Relaxed structures from a DFT study of these cases:
- a 2-atom Pt cluster on bare GaAs(110)
- a single Pt adatom on bare GaAs(110)
- a 3-atom Pt cluster on bare GaAs(110)

They can include metastable forms and reference structures, such as a clean host or a free molecule. Learned potentials proposed many of the starting structures, and made any amorphous part.

A slab (As30Ga30Pt), relaxed in r2SCAN+rVV10 with the first 24 atoms held:
61
Lattice="11.9803 0 0 0 11.2952 0 0 0 27" pbc="T T F"
As 1.997 1.584 2
As 5.99 1.584 2
As 9.984 1.584 2
As 1.997 7.231 2
As 5.99 7.231 2
As 9.984 7.231 2
Ga 0 0.396 2.671
Ga 3.993 0.396 2.671
Ga 7.987 0.396 2.671
Ga 0 6.044 2.671
Ga 3.993 6.044 2.671
Ga 7.987 6.044 2.671
Ga 1.997 2.787 4.159
Ga 5.99 2.787 4.159
Ga 9.984 2.787 4.159
As 0 4.21 4.238
As 3.993 4.21 4.238
As 7.987 4.21 4.238
Ga 1.997 8.434 4.159
Ga 5.99 8.434 4.159
Ga 9.984 8.434 4.159
As 0 9.858 4.238
As 3.993 9.858 4.238
As 7.987 9.858 4.238
Ga 0.015 0.046 6.204
Ga 3.991 0.032 6.229
Ga 7.968 0.045 6.204
As 9.982 1.45 6.244
Ga 3.992 5.599 6.249
As 2.007 7.039 6.22
As 5.976 7.04 6.22
As 9.981 7.011 6.17
As 1.996 1.482 6.256
As 5.987 1.481 6.256
Ga 0.012 5.598 6.263
Ga 7.97 5.598 6.264
Ga 9.984 8.489 8.088
As 7.917 9.847 8.116
As 0.068 9.852 8.119
As 3.991 9.871 8.201
As 3.994 4.192 8.28
As 8.035 4.244 8.333
As 11.932 4.245 8.332
Ga 2.028 8.418 8.256
Ga 5.954 8.418 8.257
Ga 9.984 2.693 8.389
Ga 1.961 2.797 8.382
Ga 6.026 2.794 8.382
Ga 3.993 0.367 9.82
Ga 3.994 6.061 9.804
Ga 0.009 6.207 9.799
Ga 7.981 6.206 9.8
Ga 0.087 0.177 9.996
Ga 7.901 0.172 9.992
Pt 9.985 10.149 10.121
As 9.985 7.492 10.405
As 2.002 1.536 10.523
As 5.986 1.531 10.522
As 2.035 7.317 10.469
As 5.953 7.316 10.469
As 9.982 1.457 10.553

A slab (As30Ga30Pt), relaxed in r2SCAN+rVV10 with the first 24 atoms held:
61
Lattice="11.9803 0 0 0 11.2952 0 0 0 27" pbc="T T F"
As 1.997 1.584 2
As 5.99 1.584 2
As 9.984 1.584 2
As 1.997 7.231 2
As 5.99 7.231 2
As 9.984 7.231 2
Ga 0 0.396 2.671
Ga 3.993 0.396 2.671
Ga 7.987 0.396 2.671
Ga 0 6.044 2.671
Ga 3.993 6.044 2.671
Ga 7.987 6.044 2.671
Ga 1.997 2.787 4.159
Ga 5.99 2.787 4.159
Ga 9.984 2.787 4.159
As 0 4.21 4.238
As 3.993 4.21 4.238
As 7.987 4.21 4.238
Ga 1.997 8.434 4.159
Ga 5.99 8.434 4.159
Ga 9.984 8.434 4.159
As 0 9.858 4.238
As 3.993 9.858 4.238
As 7.987 9.858 4.238
Ga 4.009 0.043 6.207
Ga 7.987 0.03 6.23
Ga 11.966 0.043 6.206
As 1.997 1.45 6.244
Ga 7.988 5.603 6.248
As 1.998 7.005 6.163
As 6.003 7.044 6.222
As 9.973 7.043 6.221
As 5.992 1.478 6.255
As 9.983 1.478 6.255
Ga 4.012 5.598 6.262
Ga 11.964 5.598 6.261
Ga 1.997 8.471 8.082
As 4.056 9.848 8.121
As 11.919 9.85 8.122
As 7.988 9.868 8.202
As 0.047 4.243 8.327
As 3.946 4.242 8.327
As 7.987 4.197 8.278
Ga 6.02 8.419 8.263
Ga 9.956 8.419 8.263
Ga 1.996 2.695 8.387
Ga 5.956 2.797 8.376
Ga 10.017 2.799 8.376
Ga 7.987 0.367 9.816
Ga 7.986 6.063 9.807
Ga 4 6.199 9.8
Ga 11.972 6.199 9.8
Ga 4.08 0.188 9.993
Ga 11.893 0.19 9.994
Pt 1.995 10.171 10.082
As 1.996 7.486 10.397
As 5.998 1.539 10.518
As 9.975 1.54 10.518
As 6.024 7.314 10.472
As 9.949 7.313 10.473
As 1.998 1.47 10.555

A slab (As30Ga30Pt), relaxed in PBEsol with the first 24 atoms held:
61
Lattice="11.9803 0 0 0 11.2952 0 0 0 27" pbc="T T F"
As 1.997 1.584 2
As 5.99 1.584 2
As 9.984 1.584 2
As 1.997 7.231 2
As 5.99 7.231 2
As 9.984 7.231 2
Ga 0 0.396 2.671
Ga 3.993 0.396 2.671
Ga 7.987 0.396 2.671
Ga 0 6.044 2.671
Ga 3.993 6.044 2.671
Ga 7.987 6.044 2.671
Ga 1.997 2.787 4.159
Ga 5.99 2.787 4.159
Ga 9.984 2.787 4.159
As 0 4.21 4.238
As 3.993 4.21 4.238
As 7.987 4.21 4.238
Ga 1.997 8.434 4.159
Ga 5.99 8.434 4.159
Ga 9.984 8.434 4.159
As 0 9.858 4.238
As 3.993 9.858 4.238
As 7.987 9.858 4.238
Ga 3.993 0.036 6.233
Ga 0.015 0.052 6.205
Ga 7.971 0.052 6.204
As 2.009 7.046 6.226
As 5.978 7.046 6.226
As 9.984 6.994 6.155
As 1.998 1.489 6.262
As 5.989 1.489 6.262
As 9.984 1.461 6.252
Ga 0.022 5.594 6.27
Ga 3.993 5.603 6.252
Ga 7.966 5.594 6.27
Ga 9.984 8.457 8.074
As 0.061 9.844 8.118
As 7.926 9.844 8.117
As 3.994 9.87 8.206
As 3.994 4.196 8.285
As 8.043 4.251 8.346
As 11.925 4.251 8.346
Ga 2.029 8.411 8.274
Ga 5.958 8.411 8.274
Ga 9.984 2.683 8.417
Ga 1.957 2.802 8.391
Ga 6.03 2.802 8.391
Ga 3.994 0.381 9.81
Ga 3.994 6.075 9.803
Ga 0.004 6.235 9.797
Ga 7.983 6.235 9.797
Ga 0.098 0.187 9.985
Ga 7.889 0.185 9.985
Pt 9.985 10.169 10.055
As 9.984 7.538 10.42
As 2.004 1.549 10.539
As 5.984 1.549 10.539
As 2.039 7.332 10.496
As 5.948 7.332 10.495
As 9.984 1.446 10.586

A slab (As30Ga30Pt), relaxed in rev-vdW-DF2 with the first 24 atoms held:
61
Lattice="11.9803 0 0 0 11.2952 0 0 0 27" pbc="T T F"
As 1.997 1.584 2
As 5.99 1.584 2
As 9.984 1.584 2
As 1.997 7.231 2
As 5.99 7.231 2
As 9.984 7.231 2
Ga 0 0.396 2.671
Ga 3.993 0.396 2.671
Ga 7.987 0.396 2.671
Ga 0 6.044 2.671
Ga 3.993 6.044 2.671
Ga 7.987 6.044 2.671
Ga 1.997 2.787 4.159
Ga 5.99 2.787 4.159
Ga 9.984 2.787 4.159
As 0 4.21 4.238
As 3.993 4.21 4.238
As 7.987 4.21 4.238
Ga 1.997 8.434 4.159
Ga 5.99 8.434 4.159
Ga 9.984 8.434 4.159
As 0 9.858 4.238
As 3.993 9.858 4.238
As 7.987 9.858 4.238
Ga 0.025 0.049 6.227
Ga 7.963 0.048 6.228
As 9.984 7.055 6.249
Ga 3.994 0.03 6.268
As 2.003 1.504 6.303
As 5.985 1.504 6.303
As 9.984 1.465 6.296
Ga 3.993 5.584 6.291
Ga 7.995 5.591 6.31
Ga 11.972 5.591 6.31
As 2.005 7.037 6.259
As 5.982 7.037 6.259
Ga 9.984 8.531 8.248
As 0.084 9.857 8.17
As 7.904 9.858 8.172
Ga 2.04 8.4 8.328
Ga 5.948 8.4 8.329
As 3.994 9.888 8.276
As 3.993 4.202 8.363
As 8.049 4.24 8.42
As 11.918 4.24 8.421
Ga 9.983 2.633 8.53
Ga 1.959 2.781 8.489
Ga 6.027 2.782 8.488
Ga 3.994 6.066 9.94
Ga 0.025 6.202 9.94
Ga 7.963 6.202 9.939
Ga 3.993 0.369 9.962
Ga 0.082 0.136 10.072
Ga 7.904 0.14 10.072
Pt 9.983 10.059 10.499
As 2.041 7.371 10.614
As 5.947 7.371 10.615
As 9.984 7.492 10.59
As 1.979 1.542 10.677
As 6.006 1.544 10.677
As 9.984 1.402 10.759

A slab (As30Ga30Pt2), relaxed in r2SCAN+rVV10 with the first 24 atoms held:
62
Lattice="11.9803 0 0 0 11.2952 0 0 0 27" pbc="T T F"
As 1.997 1.584 2
As 5.99 1.584 2
As 9.984 1.584 2
As 1.997 7.231 2
As 5.99 7.231 2
As 9.984 7.231 2
Ga 0 0.396 2.671
Ga 3.993 0.396 2.671
Ga 7.987 0.396 2.671
Ga 0 6.044 2.671
Ga 3.993 6.044 2.671
Ga 7.987 6.044 2.671
Ga 1.997 2.787 4.159
Ga 5.99 2.787 4.159
Ga 9.984 2.787 4.159
As 0 4.21 4.238
As 3.993 4.21 4.238
As 7.987 4.21 4.238
Ga 1.997 8.434 4.159
Ga 5.99 8.434 4.159
Ga 9.984 8.434 4.159
As 0 9.858 4.238
As 3.993 9.858 4.238
As 7.987 9.858 4.238
As 5.991 1.342 6.131
Ga 8.003 5.797 6.087
As 1.982 1.45 6.246
As 9.993 1.419 6.23
As 5.949 7.1 6.241
As 10.029 7.123 6.236
Ga 0.011 11.279 6.242
Ga 0.007 5.622 6.261
Ga 4.005 5.596 6.289
As 2.007 7.071 6.273
Ga 3.935 11.271 6.257
Ga 8.02 11.259 6.268
Ga 6.186 2.905 7.912
As 8.04 4.445 8.124
Ga 9.985 2.798 8.267
As 11.974 4.198 8.285
Ga 1.978 8.479 8.334
Ga 5.932 8.46 8.317
Ga 9.949 8.459 8.333
As 3.968 9.929 8.28
As 7.937 9.852 8.259
As 11.942 9.891 8.255
Ga 1.967 2.733 8.373
As 3.978 4.143 8.383
Pt 8.089 2.476 9.734
Ga 11.858 0.46 9.824
Ga 3.932 6.078 9.829
Ga 7.898 6.149 9.829
Ga 11.918 6.068 9.826
Ga 3.988 0.337 10.058
Pt 5.306 2.573 10.082
Ga 7.859 0.024 10.204
As 1.916 1.572 10.524
As 1.933 7.263 10.488
As 5.901 7.3 10.506
As 9.937 7.269 10.502
As 9.849 1.261 10.948
As 5.92 0.73 11.512

A slab (As30Ga30Pt2), relaxed in PBEsol with the first 24 atoms held:
62
Lattice="11.9803 0 0 0 11.2952 0 0 0 27" pbc="T T F"
As 1.997 1.584 2
As 5.99 1.584 2
As 9.984 1.584 2
As 1.997 7.231 2
As 5.99 7.231 2
As 9.984 7.231 2
Ga 0 0.396 2.671
Ga 3.993 0.396 2.671
Ga 7.987 0.396 2.671
Ga 0 6.044 2.671
Ga 3.993 6.044 2.671
Ga 7.987 6.044 2.671
Ga 1.997 2.787 4.159
Ga 5.99 2.787 4.159
Ga 9.984 2.787 4.159
As 0 4.21 4.238
As 3.993 4.21 4.238
As 7.987 4.21 4.238
Ga 1.997 8.434 4.159
Ga 5.99 8.434 4.159
Ga 9.984 8.434 4.159
As 0 9.858 4.238
As 3.993 9.858 4.238
As 7.987 9.858 4.238
As 5.991 1.341 6.126
Ga 7.997 5.811 6.085
As 9.997 1.423 6.243
As 1.977 1.455 6.248
As 5.941 7.11 6.248
As 10.032 7.133 6.244
Ga 0.009 11.279 6.243
Ga 3.999 5.604 6.288
Ga 11.979 5.62 6.267
As 2.001 7.078 6.28
Ga 3.931 11.273 6.265
Ga 8.027 11.263 6.264
Ga 6.217 2.962 7.86
As 8.107 4.447 8.125
Ga 10.008 2.728 8.341
As 11.958 4.198 8.297
Ga 5.93 8.457 8.332
Ga 9.958 8.456 8.349
As 7.942 9.845 8.254
As 3.976 9.943 8.304
As 11.949 9.897 8.263
Ga 1.954 2.745 8.371
As 3.96 4.151 8.38
Ga 1.987 8.481 8.353
Ga 11.885 0.505 9.792
Pt 8.032 2.516 9.762
Ga 3.926 6.087 9.827
Ga 11.92 6.085 9.827
Ga 7.899 6.153 9.83
Ga 4.017 0.402 10.05
Pt 5.295 2.648 10.022
Ga 7.887 0.041 10.172
As 1.933 1.608 10.539
As 1.932 7.279 10.515
As 5.9 7.306 10.524
As 9.937 7.284 10.526
As 9.864 1.324 10.907
As 5.981 0.85 11.481

A slab (As30Ga30Pt2), relaxed in rev-vdW-DF2 with the first 24 atoms held:
62
Lattice="11.9803 0 0 0 11.2952 0 0 0 27" pbc="T T F"
As 1.997 1.584 2
As 5.99 1.584 2
As 9.984 1.584 2
As 1.997 7.231 2
As 5.99 7.231 2
As 9.984 7.231 2
Ga 0 0.396 2.671
Ga 3.993 0.396 2.671
Ga 7.987 0.396 2.671
Ga 0 6.044 2.671
Ga 3.993 6.044 2.671
Ga 7.987 6.044 2.671
Ga 1.997 2.787 4.159
Ga 5.99 2.787 4.159
Ga 9.984 2.787 4.159
As 0 4.21 4.238
As 3.993 4.21 4.238
As 7.987 4.21 4.238
Ga 1.997 8.434 4.159
Ga 5.99 8.434 4.159
Ga 9.984 8.434 4.159
As 0 9.858 4.238
As 3.993 9.858 4.238
As 7.987 9.858 4.238
Ga 7.999 5.798 6.122
As 5.99 1.346 6.169
As 9.993 1.429 6.272
As 1.981 1.462 6.29
Ga 0.004 5.615 6.301
Ga 4 5.59 6.33
As 2.004 7.083 6.318
As 5.942 7.116 6.288
As 10.032 7.14 6.287
Ga 8.024 11.244 6.314
Ga 0.012 11.268 6.286
Ga 3.931 11.257 6.303
Ga 6.193 2.895 7.996
As 8.053 4.461 8.202
As 11.946 9.906 8.34
Ga 9.988 2.789 8.355
As 0.003 4.206 8.361
Ga 5.937 8.438 8.419
Ga 9.953 8.445 8.438
Ga 1.981 8.46 8.435
As 3.972 9.933 8.365
As 7.939 9.861 8.353
Ga 1.974 2.712 8.468
As 3.986 4.147 8.461
Pt 8.099 2.479 9.864
Ga 11.854 0.468 9.972
Ga 3.943 6.063 9.977
Ga 7.905 6.135 9.978
Ga 11.926 6.058 9.971
Ga 3.985 0.323 10.202
Pt 5.326 2.576 10.208
Ga 7.867 0 10.367
As 1.927 1.61 10.68
As 1.942 7.287 10.651
As 5.909 7.326 10.669
As 9.945 7.294 10.665
As 9.844 1.279 11.144
As 5.914 0.733 11.689

A slab (As30Ga30Pt3), relaxed in r2SCAN+rVV10 with the first 24 atoms held:
63
Lattice="11.9803 0 0 0 11.2952 0 0 0 27" pbc="T T F"
As 1.997 1.584 2
As 5.99 1.584 2
As 9.984 1.584 2
As 1.997 7.231 2
As 5.99 7.231 2
As 9.984 7.231 2
Ga 0 0.396 2.671
Ga 3.993 0.396 2.671
Ga 7.987 0.396 2.671
Ga 0 6.044 2.671
Ga 3.993 6.044 2.671
Ga 7.987 6.044 2.671
Ga 1.997 2.787 4.159
Ga 5.99 2.787 4.159
Ga 9.984 2.787 4.159
As 0 4.21 4.238
As 3.993 4.21 4.238
As 7.987 4.21 4.238
Ga 1.997 8.434 4.159
Ga 5.99 8.434 4.159
Ga 9.984 8.434 4.159
As 0 9.858 4.238
As 3.993 9.858 4.238
As 7.987 9.858 4.238
As 1.964 1.374 6.211
As 5.992 1.367 6.196
As 9.976 1.422 6.244
Ga 0.033 5.722 6.183
Ga 3.979 5.658 6.233
Ga 7.965 5.72 6.156
As 9.992 7.082 6.24
As 5.956 7.128 6.252
As 2.022 7.151 6.252
Ga 8.005 11.236 6.273
Ga 11.932 11.225 6.275
Ga 3.972 11.268 6.253
Ga 6.061 2.838 8.135
As 7.989 4.289 8.075
Ga 2.006 2.777 8.214
As 4.016 4.177 8.202
As 0.111 4.319 8.169
As 8.063 9.72 8.246
Ga 10.045 2.9 8.251
As 11.896 9.815 8.309
Ga 1.977 8.475 8.39
Ga 5.945 8.469 8.365
As 3.981 9.976 8.35
Ga 10.017 8.15 8.487
Ga 11.72 0.484 9.735
Ga 3.84 6.033 9.743
Ga 8.23 0.244 9.792
Ga 3.972 0.594 9.929
Ga 7.624 5.798 9.963
Pt 11.644 5.814 10.03
As 6.243 1.567 10.25
As 1.821 1.639 10.442
As 1.749 7.022 10.352
Pt 9.87 1.852 10.507
As 5.799 7.241 10.493
As 9.759 7.105 10.82
Ga 11.743 3.526 10.875
Pt 9.364 4.532 11.05
As 8.021 2.71 11.896

A slab (As30Ga30Pt3), relaxed in PBEsol with the first 24 atoms held:
63
Lattice="11.9803 0 0 0 11.2952 0 0 0 27" pbc="T T F"
As 1.997 1.584 2
As 5.99 1.584 2
As 9.984 1.584 2
As 1.997 7.231 2
As 5.99 7.231 2
As 9.984 7.231 2
Ga 0 0.396 2.671
Ga 3.993 0.396 2.671
Ga 7.987 0.396 2.671
Ga 0 6.044 2.671
Ga 3.993 6.044 2.671
Ga 7.987 6.044 2.671
Ga 1.997 2.787 4.159
Ga 5.99 2.787 4.159
Ga 9.984 2.787 4.159
As 0 4.21 4.238
As 3.993 4.21 4.238
As 7.987 4.21 4.238
Ga 1.997 8.434 4.159
Ga 5.99 8.434 4.159
Ga 9.984 8.434 4.159
As 0 9.858 4.238
As 3.993 9.858 4.238
As 7.987 9.858 4.238
As 1.96 1.378 6.215
As 5.995 1.364 6.197
Ga 0.035 5.738 6.167
Ga 3.977 5.654 6.241
Ga 7.959 5.731 6.152
As 9.991 7.088 6.244
As 9.973 1.435 6.253
As 5.948 7.137 6.26
As 2.028 7.163 6.26
Ga 8.011 11.232 6.282
Ga 11.926 11.23 6.279
Ga 3.971 11.271 6.257
Ga 6.06 2.825 8.147
As 7.981 4.298 8.077
Ga 1.995 2.778 8.227
As 4.015 4.174 8.217
As 0.116 4.348 8.169
As 8.091 9.687 8.242
Ga 10.046 2.928 8.262
As 11.893 9.805 8.308
Ga 1.992 8.486 8.402
Ga 5.946 8.477 8.377
As 3.988 9.997 8.366
Ga 10.048 8.093 8.524
Ga 11.7 0.479 9.726
Ga 3.83 6.056 9.737
Ga 8.258 0.221 9.778
Ga 3.969 0.642 9.938
Ga 7.587 5.802 9.961
Pt 11.63 5.843 10.024
As 6.278 1.559 10.264
As 1.729 7.033 10.363
As 1.783 1.657 10.461
Pt 9.862 1.858 10.508
As 5.785 7.265 10.518
Ga 11.752 3.524 10.834
As 9.733 7.072 10.869
Pt 9.364 4.534 11.008
As 8.019 2.729 11.878

A slab (As30Ga30Pt3), relaxed in rev-vdW-DF2 with the first 24 atoms held:
63
Lattice="11.9803 0 0 0 11.2952 0 0 0 27" pbc="T T F"
As 1.997 1.584 2
As 5.99 1.584 2
As 9.984 1.584 2
As 1.997 7.231 2
As 5.99 7.231 2
As 9.984 7.231 2
Ga 0 0.396 2.671
Ga 3.993 0.396 2.671
Ga 7.987 0.396 2.671
Ga 0 6.044 2.671
Ga 3.993 6.044 2.671
Ga 7.987 6.044 2.671
Ga 1.997 2.787 4.159
Ga 5.99 2.787 4.159
Ga 9.984 2.787 4.159
As 0 4.21 4.238
As 3.993 4.21 4.238
As 7.987 4.21 4.238
Ga 1.997 8.434 4.159
Ga 5.99 8.434 4.159
Ga 9.984 8.434 4.159
As 0 9.858 4.238
As 3.993 9.858 4.238
As 7.987 9.858 4.238
As 5.996 1.38 6.246
Ga 0.03 5.707 6.223
Ga 7.966 5.707 6.201
As 1.958 1.395 6.263
As 9.977 1.446 6.286
Ga 3.974 5.642 6.281
As 5.953 7.133 6.295
As 9.992 7.094 6.289
As 2.02 7.163 6.296
Ga 8.012 11.231 6.315
Ga 11.928 11.224 6.31
Ga 3.97 11.27 6.29
As 8.002 4.286 8.164
Ga 1.991 2.764 8.33
Ga 6.061 2.813 8.252
As 4.011 4.184 8.296
As 0.114 4.357 8.276
As 8.089 9.702 8.309
Ga 10.069 2.885 8.362
Ga 5.946 8.46 8.447
As 11.89 9.819 8.371
As 3.986 9.986 8.414
Ga 1.985 8.468 8.476
Ga 10.045 8.096 8.607
Ga 8.234 0.211 9.918
Ga 11.696 0.477 9.854
Ga 3.817 6.04 9.885
Ga 3.956 0.568 10.082
Ga 7.593 5.792 10.067
Pt 11.605 5.873 10.144
As 6.252 1.566 10.416
As 1.719 7.08 10.515
As 1.797 1.655 10.612
As 5.793 7.287 10.64
Pt 9.85 1.866 10.654
As 9.736 7.144 11.016
Ga 11.746 3.574 11.063
Pt 9.335 4.566 11.236
As 8.02 2.718 12.099
